Relaxed structures: Fm-3m Ba2MgWO6(100) on Pnma BaH2(100)

2 cells of Ba2MgWO6(100) on 2 of BaH2(100), with [010] along [001]; the film is strained by +2.2% and −3.1% in the plane and +0.7% along its normal. The learned potential PET-MAD placed the film on the substrate, for up to three pairs of terminations. DFT then relaxed up to 6 Å on each side of the interface, with the rest of the substrate held and the rest of the film rigid, and the same atoms of each slab alone.

The interface (44 Ba, 48 H, 10 Mg, 60 O and 10 W atoms), relaxed in r2SCAN+rVV10:
172
Lattice="0 7.8268 0 -8.2546 0 0 0 0 53.76" pbc="T T F"
H -5.154 5.334 7.313
H -1.026 5.334 7.313
H -5.153 0.617 7.652
H -1.026 0.617 7.652
Ba -7.216 6.835 8.246
Ba -3.088 6.835 8.246
Ba -5.155 3.038 8.586
Ba -1.028 3.038 8.586
H -7.222 4.38 9.231
H -3.095 4.38 9.231
H -7.22 1.414 9.889
H -3.093 1.414 9.889
H -5.159 6.381 10.366
H -1.032 6.381 10.366
H -5.158 3.36 11.168
H -1.03 3.36 11.168
Ba -7.22 4.818 11.802
Ba -3.093 4.818 11.802
Ba -5.158 0.873 11.884
Ba -1.031 0.873 11.884
H -7.223 7.278 12.563
H -3.095 7.278 12.563
H -7.223 2.487 13.346
H -3.095 2.487 13.346
H -5.159 5.339 13.743
H -1.032 5.339 13.743
H -5.159 0.549 14.527
H -1.032 0.549 14.527
Ba -7.223 6.934 15.164
Ba -3.095 6.934 15.164
Ba -5.159 3.02 15.299
Ba -1.032 3.02 15.299
H -7.223 4.462 15.936
H -3.095 4.462 15.936
H -7.223 1.426 16.719
H -3.095 1.426 16.719
H -5.159 6.401 17.117
H -1.032 6.401 17.117
H -5.159 3.365 17.9
H -1.032 3.365 17.9
Ba -7.223 4.806 18.537
Ba -3.095 4.806 18.537
Ba -5.159 0.893 18.672
Ba -1.032 0.893 18.672
H -7.223 7.278 19.309
H -3.095 7.278 19.309
H -7.223 2.487 20.092
H -3.095 2.487 20.092
H -5.159 5.339 20.49
H -1.032 5.339 20.49
H -5.159 0.549 21.273
H -1.032 0.549 21.273
Ba -7.224 6.98 21.921
Ba -3.096 6.994 21.918
Ba -5.155 2.999 22.036
Ba -1.039 2.999 22.037
H -7.225 4.478 22.539
H -3.097 4.5 22.543
H -7.226 1.422 23.599
H -3.099 1.445 23.603
H -5.191 6.484 23.954
H -1.007 6.485 23.955
H -5.132 3.462 24.599
H -1.067 3.462 24.599
Ba -7.226 4.83 25.119
Ba -3.099 4.939 25.111
Ba -5.172 1.067 25.8
Ba -1.039 1.067 25.8
H -3.107 7.216 26.108
H -7.234 2.652 26.198
H -3.107 2.758 26.304
H -7.235 7.102 26.258
O -3.109 4.841 27.915
O -7.235 5.02 27.922
O -5.009 2.922 28.047
O -1.206 2.923 28.048
Mg -7.238 2.975 28.047
O -5.334 6.938 28.011
Mg -3.109 6.892 28.01
O -0.883 6.937 28.011
O -7.237 0.956 28.104
O -3.108 1.077 28.101
W -7.236 6.9 28.129
W -3.108 2.965 28.15
Ba -5.174 4.935 30.022
Ba -1.044 4.935 30.022
O -7.236 6.832 30.03
Ba -5.172 1.015 30.07
Ba -1.045 1.014 30.071
O -3.109 3.033 30.05
O -7.236 3.01 30.158
O -3.109 6.853 30.154
O -3.113 0.962 32.089
O -7.233 1.075 32.088
W -7.237 2.985 32.102
O -5.3 2.983 32.104
Mg -3.109 2.978 32.13
O -0.918 2.975 32.104
O -7.24 4.883 32.117
O -3.105 4.984 32.122
Mg -7.237 6.887 32.126
O -5.046 6.882 32.101
W -3.109 6.88 32.1
O -1.171 6.889 32.101
O -7.237 2.978 34.036
O -3.109 6.891 34.036
Ba -5.173 1.02 34.129
Ba -1.046 1.019 34.136
Ba -5.173 4.932 34.136
Ba -1.045 4.933 34.129
O -3.109 2.979 34.228
O -7.236 6.892 34.228
O -7.287 0.968 36.165
O -3.061 1.074 36.166
O -5.051 2.932 36.165
Mg -7.237 2.977 36.164
W -3.109 2.977 36.164
O -1.167 3.022 36.164
O -3.159 4.882 36.165
O -7.188 4.987 36.166
O -0.924 6.845 36.165
W -7.236 6.89 36.164
O -5.295 6.936 36.164
Mg -3.109 6.89 36.164
O -3.109 2.978 38.1
O -7.237 6.891 38.1
Ba -5.173 1.019 38.2
Ba -1.045 1.02 38.194
Ba -5.173 4.933 38.194
Ba -1.046 4.932 38.2
O -7.236 2.979 38.293
O -3.109 6.892 38.293
O -3.159 0.968 40.23
O -7.188 1.074 40.23
O -0.924 2.932 40.23
W -7.236 2.977 40.229
O -5.295 3.022 40.229
Mg -3.109 2.977 40.229
O -7.287 4.882 40.23
O -3.061 4.987 40.23
O -5.051 6.845 40.23
Mg -7.237 6.89 40.229
W -3.109 6.89 40.229
O -1.167 6.936 40.229
Ba -5.172 1.021 42.249
O -7.237 2.978 42.152
Ba -1.045 4.934 42.249
O -3.11 6.891 42.152
Ba -1.045 1.021 42.255
Ba -5.172 4.934 42.255
O -3.109 2.978 42.359
O -7.237 6.891 42.359
O -7.247 0.964 44.294
O -3.101 1.077 44.29
O -5.046 2.966 44.313
W -3.109 2.978 44.295
O -1.172 2.986 44.312
O -3.12 4.877 44.294
O -7.228 4.99 44.29
W -7.237 6.891 44.295
O -5.3 6.899 44.312
O -0.918 6.88 44.313
Mg -7.237 2.977 44.407
Mg -3.11 6.89 44.407
O -3.11 2.974 46.229
O -7.237 6.888 46.229
Ba -5.169 1.02 46.269
Ba -1.045 1.02 46.266
Ba -5.173 4.934 46.266
Ba -1.042 4.933 46.269
O -7.241 2.979 46.455
O -3.114 6.893 46.455

The strained slab of Fm-3m Ba2MgWO6(100) alone (20 Ba, 10 Mg, 60 O and 10 W atoms), relaxed in r2SCAN+rVV10:
100
Lattice="0 7.8268 0 -8.2546 0 0 0 0 32" pbc="T T F"
O -7.238 0.942 6.776
O -3.11 1.126 6.777
Mg -7.242 2.991 6.837
O -3.11 4.855 6.774
O -7.237 5.04 6.776
Mg -3.115 6.904 6.837
O -5 2.991 6.867
O -1.22 2.99 6.867
O -5.347 6.903 6.867
O -0.872 6.905 6.867
W -3.111 2.991 7.006
W -7.238 6.904 7.006
Ba -5.175 1.035 8.797
Ba -1.048 1.033 8.796
O -3.111 2.992 8.833
Ba -5.175 4.947 8.799
Ba -1.048 4.948 8.798
O -7.238 6.904 8.834
O -7.239 2.991 8.938
O -3.111 6.903 8.938
O -3.115 0.983 10.878
O -7.235 1.085 10.879
W -7.239 2.991 10.879
O -5.301 2.994 10.886
Mg -3.112 2.991 10.939
O -0.922 2.988 10.886
O -7.242 4.896 10.879
O -3.108 4.999 10.879
Mg -7.239 6.904 10.939
O -5.05 6.901 10.886
W -3.112 6.904 10.879
O -1.173 6.907 10.886
O -7.239 2.992 12.815
O -3.112 6.905 12.815
Ba -5.175 1.034 12.909
Ba -1.048 1.033 12.915
Ba -5.175 4.946 12.915
Ba -1.048 4.947 12.909
O -3.112 2.993 13.008
O -7.239 6.906 13.008
O -7.289 0.982 14.945
O -3.063 1.088 14.945
O -5.053 2.946 14.944
Mg -7.239 2.991 14.944
W -3.111 2.991 14.944
O -1.17 3.037 14.944
O -3.162 4.896 14.945
O -7.191 5.001 14.945
W -7.239 6.905 14.944
O -5.297 6.95 14.944
Mg -3.112 6.905 14.944
O -0.926 6.859 14.944
O -3.112 2.992 16.88
O -7.239 6.905 16.88
Ba -5.175 1.033 16.98
Ba -1.048 1.034 16.973
Ba -5.175 4.947 16.973
Ba -1.048 4.946 16.98
O -7.239 2.993 17.073
O -3.112 6.906 17.073
O -3.162 0.982 19.009
O -7.191 1.088 19.01
O -0.926 2.946 19.009
W -7.239 2.991 19.009
O -5.297 3.037 19.008
Mg -3.112 2.991 19.009
O -7.289 4.896 19.009
O -3.063 5.001 19.01
Mg -7.239 6.905 19.009
O -5.053 6.859 19.009
W -3.111 6.905 19.009
O -1.17 6.95 19.008
O -7.239 2.992 20.932
O -3.112 6.905 20.932
Ba -5.175 1.035 21.029
Ba -1.047 1.035 21.035
Ba -5.174 4.948 21.035
Ba -1.048 4.948 21.029
O -3.112 2.992 21.138
O -7.239 6.905 21.138
O -7.25 0.978 23.073
O -3.103 1.091 23.069
O -5.048 2.981 23.093
W -3.112 2.992 23.074
O -1.175 3 23.092
O -3.123 4.891 23.073
O -7.23 5.004 23.069
W -7.239 6.905 23.074
O -5.302 6.913 23.092
O -0.921 6.894 23.093
Mg -7.24 2.991 23.186
Mg -3.112 6.904 23.186
Ba -5.172 1.034 25.049
Ba -1.048 1.034 25.046
O -3.112 2.989 25.009
Ba -5.175 4.948 25.046
Ba -1.044 4.947 25.049
O -7.239 6.902 25.009
O -7.244 2.993 25.234
O -3.116 6.907 25.234

The interface (44 Ba, 48 H, 10 Mg, 60 O and 10 W atoms), relaxed in r2SCAN+rVV10:
172
Lattice="0 7.8268 0 -8.2546 0 0 0 0 53.76" pbc="T T F"
H -5.154 5.334 7
H -1.026 5.334 7
H -5.153 0.617 7.34
H -1.026 0.617 7.34
Ba -7.216 6.835 7.933
Ba -3.088 6.835 7.933
Ba -5.155 3.038 8.273
Ba -1.028 3.038 8.273
H -7.222 4.38 8.918
H -3.095 4.38 8.918
H -7.22 1.414 9.576
H -3.093 1.414 9.576
H -5.159 6.381 10.053
H -1.032 6.381 10.053
H -5.158 3.36 10.855
H -1.03 3.36 10.855
Ba -7.22 4.818 11.489
Ba -3.093 4.818 11.489
Ba -5.158 0.873 11.571
Ba -1.031 0.873 11.571
H -7.223 7.278 12.25
H -3.095 7.278 12.25
H -7.223 2.487 13.033
H -3.095 2.487 13.033
H -5.159 5.339 13.431
H -1.032 5.339 13.431
H -5.159 0.549 14.214
H -1.032 0.549 14.214
Ba -7.223 6.934 14.851
Ba -3.095 6.934 14.851
Ba -5.159 3.02 14.986
Ba -1.032 3.02 14.986
H -7.223 4.462 15.623
H -3.095 4.462 15.623
H -7.223 1.426 16.406
H -3.095 1.426 16.406
H -5.159 6.401 16.804
H -1.032 6.401 16.804
H -5.159 3.365 17.587
H -1.032 3.365 17.587
Ba -7.223 4.806 18.224
Ba -3.095 4.806 18.224
Ba -5.159 0.893 18.359
Ba -1.032 0.893 18.359
H -7.223 7.278 18.996
H -3.095 7.278 18.996
H -7.223 2.487 19.779
H -3.095 2.487 19.779
H -5.159 5.339 20.177
H -1.032 5.339 20.177
H -5.159 0.549 20.96
H -1.032 0.549 20.96
Ba -7.23 6.97 21.611
Ba -3.09 6.97 21.611
Ba -5.16 3.018 21.677
Ba -1.033 2.994 21.776
H -7.223 4.489 22.339
H -3.098 4.489 22.339
H -7.171 1.461 23.147
H -3.15 1.461 23.148
H -5.161 6.416 23.591
H -1.034 6.38 23.669
H -5.162 3.449 24.219
H -1.034 3.454 24.399
Ba -7.182 4.809 24.875
Ba -3.141 4.808 24.875
Ba -5.162 0.995 25.155
Ba -1.035 1.002 25.531
H -7.162 7.194 25.879
H -3.161 7.193 25.88
H -7.132 2.504 26.008
H -3.193 2.505 26.008
O -1.037 0.978 28.172
O -5.165 4.91 28.273
O -5.163 0.981 28.522
Ba -7.193 2.956 28.535
Ba -3.133 2.957 28.535
O -1.036 4.905 28.52
Ba -7.19 6.844 28.509
Ba -3.131 6.847 28.509
Mg -1.035 0.987 30.318
O -7.102 0.983 30.445
O -3.223 0.989 30.445
Mg -5.163 4.903 30.38
W -5.163 0.984 30.468
O -5.166 2.889 30.476
O -1.032 2.998 30.451
O -7.353 4.91 30.473
O -2.973 4.904 30.473
W -1.036 4.906 30.455
O -1.039 6.81 30.451
O -5.16 6.912 30.48
O -5.163 0.989 32.396
O -1.036 4.903 32.394
Ba -7.233 2.946 32.504
Ba -3.092 2.946 32.509
Ba -7.233 6.859 32.509
Ba -3.092 6.859 32.504
O -1.036 0.989 32.599
O -5.163 4.902 32.599
O -2.978 0.944 34.527
O -7.348 1.034 34.526
Mg -5.163 0.989 34.526
W -1.036 0.989 34.526
O -1.086 2.893 34.527
O -5.115 2.999 34.528
O -7.105 4.857 34.527
W -5.163 4.902 34.526
O -3.221 4.948 34.526
Mg -1.036 4.902 34.526
O -5.213 6.807 34.527
O -0.987 6.912 34.528
O -1.036 0.989 36.462
O -5.163 4.903 36.462
Ba -7.227 2.944 36.562
Ba -3.099 2.945 36.556
Ba -7.227 6.858 36.556
Ba -3.1 6.857 36.562
O -5.163 0.991 36.655
O -1.036 4.904 36.655
O -7.105 0.944 38.592
W -5.163 0.989 38.591
O -3.221 1.034 38.591
Mg -1.036 0.989 38.591
O -5.213 2.893 38.592
O -0.987 2.999 38.592
O -7.348 4.948 38.591
Mg -5.163 4.902 38.591
O -2.978 4.857 38.592
W -1.036 4.902 38.591
O -1.086 6.807 38.592
O -5.115 6.912 38.592
O -5.163 0.989 40.527
O -1.036 4.903 40.527
Ba -7.227 2.945 40.621
Ba -3.1 2.944 40.627
Ba -7.227 6.857 40.627
Ba -3.099 6.858 40.621
O -1.036 0.991 40.72
O -5.163 4.904 40.72
O -7.352 0.998 42.649
Mg -5.165 0.988 42.6
O -2.973 0.978 42.649
O -7.101 4.891 42.649
O -3.225 4.911 42.649
Mg -1.038 4.902 42.6
W -1.036 0.989 42.658
O -1.048 2.893 42.656
O -5.153 2.998 42.653
W -5.163 4.903 42.658
O -5.175 6.806 42.656
O -1.026 6.911 42.653
O -1.036 0.987 44.597
O -5.164 4.901 44.597
O -5.163 0.989 44.7
Ba -7.224 2.946 44.742
Ba -3.098 2.944 44.736
O -1.035 4.902 44.7
Ba -7.225 6.857 44.736
Ba -3.096 6.859 44.742
W -5.163 0.988 46.532
W -1.035 4.902 46.532
O -7.055 0.988 46.662
O -3.274 0.991 46.666
Mg -1.027 0.988 46.695
O -7.402 4.904 46.666
Mg -5.155 4.902 46.695
O -2.928 4.901 46.662
O -5.166 2.852 46.765
O -1.035 3.037 46.76
O -1.039 6.765 46.765
O -5.162 6.95 46.76

The strained slab of Fm-3m Ba2MgWO6(100) alone (20 Ba, 10 Mg, 60 O and 10 W atoms), relaxed in r2SCAN+rVV10:
100
Lattice="0 7.8268 0 -8.2546 0 0 0 0 32" pbc="T T F"
O -1.068 0.975 6.776
O -5.195 4.89 6.776
O -5.158 0.995 6.989
Ba -3.088 2.944 6.955
Ba -7.202 2.968 6.955
O -1.031 4.909 6.99
Ba -7.226 6.865 6.955
Ba -3.085 6.873 6.955
Mg -1.033 0.993 8.821
Mg -5.161 4.907 8.82
O -7.101 0.987 8.907
W -5.162 0.992 8.925
O -3.226 0.999 8.918
O -5.169 2.893 8.936
O -1.029 3.005 8.929
O -7.353 4.912 8.918
O -2.974 4.9 8.907
W -1.035 4.905 8.926
O -1.041 6.806 8.937
O -5.156 6.918 8.93
O -5.167 0.991 10.862
O -1.039 4.903 10.862
Ba -7.227 2.949 10.969
Ba -3.1 2.949 10.975
Ba -7.227 6.863 10.975
Ba -3.099 6.863 10.97
O -1.035 0.993 11.063
O -5.163 4.906 11.063
O -2.978 0.947 12.992
O -7.349 1.038 12.991
Mg -5.164 0.992 12.991
W -1.036 0.992 12.991
O -1.087 2.897 12.992
O -5.115 3.002 12.992
O -7.106 4.86 12.992
W -5.163 4.906 12.991
Mg -1.036 4.906 12.991
O -3.222 4.951 12.991
O -5.214 6.81 12.992
O -0.988 6.915 12.992
O -1.036 0.993 14.927
O -5.164 4.906 14.927
Ba -7.228 2.947 15.027
Ba -3.1 2.948 15.021
Ba -7.227 6.861 15.021
Ba -3.1 6.861 15.027
O -5.164 0.994 15.12
O -1.036 4.907 15.12
O -7.106 0.947 17.057
W -5.163 0.992 17.056
O -3.222 1.038 17.056
Mg -1.036 0.992 17.056
O -5.214 2.897 17.057
O -0.988 3.002 17.057
Mg -5.164 4.906 17.056
O -2.978 4.86 17.057
W -1.036 4.906 17.056
O -7.349 4.951 17.056
O -1.087 6.81 17.057
O -5.115 6.915 17.057
O -5.164 0.993 18.992
O -1.036 4.906 18.992
Ba -7.227 2.948 19.085
Ba -3.1 2.947 19.092
Ba -7.228 6.861 19.092
Ba -3.1 6.861 19.085
O -1.036 0.994 19.185
O -5.164 4.907 19.185
O -7.353 1.001 21.114
Mg -5.166 0.992 21.064
O -2.974 0.981 21.114
W -1.036 0.993 21.123
O -1.048 2.896 21.121
O -5.154 3.001 21.118
O -7.101 4.895 21.114
W -5.164 4.906 21.123
O -3.226 4.914 21.114
Mg -1.038 4.905 21.064
O -5.176 6.809 21.121
O -1.026 6.915 21.118
O -1.037 0.991 23.062
O -5.164 4.904 23.062
O -5.163 0.992 23.165
Ba -7.224 2.949 23.206
Ba -3.098 2.947 23.201
O -1.036 4.905 23.165
Ba -7.226 6.861 23.201
Ba -3.097 6.862 23.206
W -5.163 0.991 24.997
W -1.036 4.905 24.997
O -7.056 0.991 25.127
O -3.275 0.994 25.131
O -7.402 4.908 25.131
O -2.929 4.904 25.127
Mg -1.028 0.992 25.16
O -5.167 2.855 25.23
O -1.036 3.04 25.225
Mg -5.155 4.905 25.16
O -1.04 6.768 25.23
O -5.163 6.954 25.225

The interface (44 Ba, 48 H, 10 Mg, 60 O and 10 W atoms), relaxed in r2SCAN+rVV10:
172
Lattice="0 7.8268 0 -8.2546 0 0 0 0 56" pbc="T T F"
H -5.154 5.334 7.433
H -1.026 5.334 7.433
H -5.153 0.617 7.772
H -1.026 0.617 7.772
Ba -7.216 6.835 8.366
Ba -3.088 6.835 8.366
Ba -5.155 3.038 8.705
Ba -1.028 3.038 8.705
H -7.222 4.38 9.351
H -3.095 4.38 9.351
H -7.22 1.414 10.009
H -3.093 1.414 10.009
H -5.159 6.381 10.486
H -1.032 6.381 10.486
H -5.158 3.36 11.288
H -1.03 3.36 11.288
Ba -7.22 4.818 11.922
Ba -3.093 4.818 11.922
Ba -5.158 0.873 12.004
Ba -1.031 0.873 12.004
H -7.223 7.278 12.682
H -3.095 7.278 12.682
H -7.223 2.487 13.466
H -3.095 2.487 13.466
H -5.159 5.339 13.863
H -1.032 5.339 13.863
H -5.159 0.549 14.647
H -1.032 0.549 14.647
Ba -7.223 6.934 15.283
Ba -3.095 6.934 15.283
Ba -5.159 3.02 15.419
Ba -1.032 3.02 15.419
H -7.223 4.462 16.056
H -3.095 4.462 16.056
H -7.223 1.426 16.839
H -3.095 1.426 16.839
H -5.159 6.401 17.236
H -1.032 6.401 17.236
H -5.159 3.365 18.02
H -1.032 3.365 18.02
Ba -7.223 4.806 18.657
Ba -3.095 4.806 18.657
Ba -5.159 0.893 18.792
Ba -1.032 0.893 18.792
H -7.223 7.278 19.429
H -3.095 7.278 19.429
H -7.223 2.487 20.212
H -3.095 2.487 20.212
H -5.159 5.339 20.61
H -1.032 5.339 20.61
H -5.159 0.549 21.393
H -1.032 0.549 21.393
Ba -7.211 6.965 21.972
Ba -1.049 3.046 22.105
Ba -3.136 6.892 22.115
Ba -5.107 3.004 22.194
H -7.197 4.466 22.632
H -3.086 4.439 22.948
H -7.185 1.484 23.526
H -3.103 1.449 23.587
H -0.986 6.267 23.933
H -5.316 6.453 23.932
H -1.003 3.35 24.674
H -5.048 3.461 24.924
Ba -7.2 4.817 25.111
Ba -1.019 0.786 25.328
Ba -5.303 1.011 25.742
Ba -2.881 4.534 25.756
H -3.198 7.105 25.963
H -7.42 2.5 26.166
H -7.246 7.12 26.167
H -2.684 1.955 26.967
O -1.885 5.076 28.339
O -5.855 1.219 28.403
Ba -8.069 3.085 28.557
Ba -3.809 7.177 28.567
W -1.832 5.121 30.232
O -7.905 1.24 30.33
W -5.939 1.218 30.272
O -6.022 3.155 30.292
O -1.782 3.2 30.324
O -8.141 5.104 30.287
O -3.79 5.174 30.311
O -5.896 7.12 30.304
O -1.872 7.068 30.26
O -3.984 1.194 30.403
Mg -5.951 5.136 30.525
Mg -1.839 1.221 30.55
O -5.96 1.228 32.243
O -1.832 5.147 32.207
Ba -3.89 3.184 32.315
Ba -8.021 7.086 32.302
Ba -8.017 3.18 32.398
Ba -3.891 7.084 32.404
O -1.819 1.214 32.505
O -5.96 5.133 32.498
Mg -5.956 1.22 34.427
O -3.77 1.175 34.428
W -1.828 1.22 34.427
O -8.141 1.266 34.427
O -1.879 3.125 34.428
O -5.907 3.23 34.428
O -7.898 5.088 34.428
W -5.956 5.134 34.427
Mg -1.829 5.134 34.427
O -4.014 5.179 34.427
O -6.006 7.038 34.428
O -1.78 7.144 34.428
O -1.829 1.221 36.364
O -5.956 5.134 36.364
Ba -8.02 3.175 36.463
Ba -3.892 3.176 36.457
Ba -8.019 7.09 36.457
Ba -3.892 7.089 36.463
O -5.956 1.222 36.556
O -1.828 5.136 36.556
O -7.898 1.175 38.493
W -5.956 1.22 38.492
Mg -1.829 1.22 38.492
O -4.014 1.266 38.492
O -6.006 3.125 38.493
O -1.78 3.23 38.493
Mg -5.956 5.134 38.492
O -3.77 5.088 38.493
W -1.828 5.134 38.492
O -8.141 5.179 38.492
O -1.879 7.038 38.493
O -5.907 7.144 38.493
O -5.956 1.221 40.428
O -1.829 5.134 40.428
Ba -8.019 3.176 40.521
Ba -3.892 3.175 40.528
Ba -8.02 7.089 40.528
Ba -3.892 7.09 40.521
O -1.828 1.222 40.621
O -5.956 5.136 40.621
Mg -5.956 1.22 42.557
O -3.77 1.175 42.557
W -1.828 1.22 42.557
O -8.141 1.266 42.557
O -1.879 3.125 42.558
O -5.907 3.23 42.558
O -7.898 5.088 42.557
W -5.956 5.134 42.557
Mg -1.829 5.134 42.557
O -4.014 5.179 42.557
O -6.006 7.038 42.558
O -1.78 7.144 42.558
O -1.828 1.22 44.476
O -5.955 5.133 44.476
Ba -8.02 3.178 44.59
Ba -3.893 7.091 44.59
Ba -3.894 3.176 44.666
Ba -8.021 7.089 44.666
O -5.955 1.221 44.752
O -1.827 5.134 44.752
Mg -1.829 1.221 46.439
Mg -5.956 5.135 46.439
W -5.957 1.221 46.747
O -3.986 1.184 46.657
O -7.923 1.255 46.663
O -6.022 3.163 46.701
O -1.76 3.191 46.703
O -8.113 5.097 46.657
W -1.83 5.135 46.747
O -3.795 5.168 46.663
O -5.888 7.104 46.703
O -1.895 7.077 46.701
Ba -8.017 3.184 48.446
Ba -3.889 7.097 48.446
O -5.95 1.224 48.575
O -1.822 5.138 48.575

The strained slab of Fm-3m Ba2MgWO6(100) alone (20 Ba, 10 Mg, 60 O and 10 W atoms), relaxed in r2SCAN+rVV10:
100
Lattice="0 7.8268 0 -8.2546 0 0 0 0 33.6" pbc="T T F"
O -5.956 1.22 6.708
O -1.829 5.134 6.708
Ba -8.022 3.176 6.85
Ba -3.894 7.09 6.85
W -5.958 1.219 8.541
W -1.831 5.132 8.541
O -3.991 1.178 8.624
O -7.925 1.259 8.623
O -6.022 3.161 8.579
O -1.766 3.189 8.578
O -8.118 5.091 8.624
O -3.797 5.172 8.623
O -5.894 7.103 8.578
O -1.895 7.075 8.579
Mg -1.831 1.219 8.855
Mg -5.958 5.132 8.855
O -5.958 1.219 10.532
O -1.831 5.132 10.532
Ba -3.894 3.175 10.619
Ba -8.022 7.088 10.619
Ba -8.022 3.176 10.707
Ba -3.894 7.089 10.707
O -1.831 1.219 10.81
O -5.958 5.132 10.81
Mg -5.958 1.218 12.735
O -3.773 1.173 12.736
W -1.831 1.218 12.735
O -8.143 1.264 12.735
O -1.881 3.123 12.736
O -5.91 3.228 12.736
O -7.9 5.086 12.736
W -5.958 5.132 12.735
Mg -1.831 5.132 12.735
O -4.016 5.177 12.735
O -6.008 7.036 12.736
O -1.782 7.141 12.736
O -1.831 1.219 14.671
O -5.958 5.132 14.671
Ba -8.022 3.173 14.771
Ba -3.894 3.174 14.765
Ba -8.022 7.087 14.765
Ba -3.895 7.087 14.771
O -5.958 1.22 14.864
O -1.831 5.133 14.864
O -7.9 1.173 16.8
W -5.958 1.218 16.8
Mg -1.831 1.218 16.8
O -4.016 1.264 16.8
O -6.008 3.123 16.801
O -1.782 3.228 16.801
Mg -5.958 5.132 16.8
O -3.773 5.086 16.8
W -1.831 5.132 16.8
O -8.143 5.177 16.8
O -1.881 7.036 16.801
O -5.91 7.141 16.801
O -5.958 1.219 18.736
O -1.831 5.132 18.736
Ba -8.022 3.174 18.829
Ba -3.895 3.173 18.836
Ba -8.022 7.087 18.836
Ba -3.894 7.087 18.829
O -1.831 1.22 18.929
O -5.958 5.133 18.929
Mg -5.958 1.218 20.865
O -3.773 1.173 20.865
W -1.831 1.218 20.865
O -8.143 1.264 20.864
O -1.881 3.123 20.866
O -5.91 3.228 20.866
O -7.9 5.086 20.865
W -5.958 5.132 20.865
Mg -1.831 5.132 20.865
O -4.016 5.177 20.864
O -6.008 7.036 20.866
O -1.782 7.141 20.866
O -1.83 1.218 22.784
O -5.957 5.131 22.784
Ba -8.022 3.176 22.898
Ba -3.895 7.089 22.898
Ba -3.896 3.174 22.974
Ba -8.023 7.087 22.974
O -5.957 1.219 23.06
O -1.83 5.132 23.06
Mg -1.831 1.219 24.747
Mg -5.958 5.133 24.747
O -3.988 1.182 24.965
O -7.925 1.253 24.971
O -6.025 3.161 25.009
O -1.763 3.189 25.011
O -8.116 5.095 24.965
O -3.798 5.166 24.971
O -5.89 7.102 25.011
O -1.898 7.074 25.009
W -5.959 1.219 25.055
W -1.832 5.132 25.055
Ba -8.019 3.182 26.754
Ba -3.892 7.095 26.754
O -5.952 1.222 26.883
O -1.825 5.136 26.883
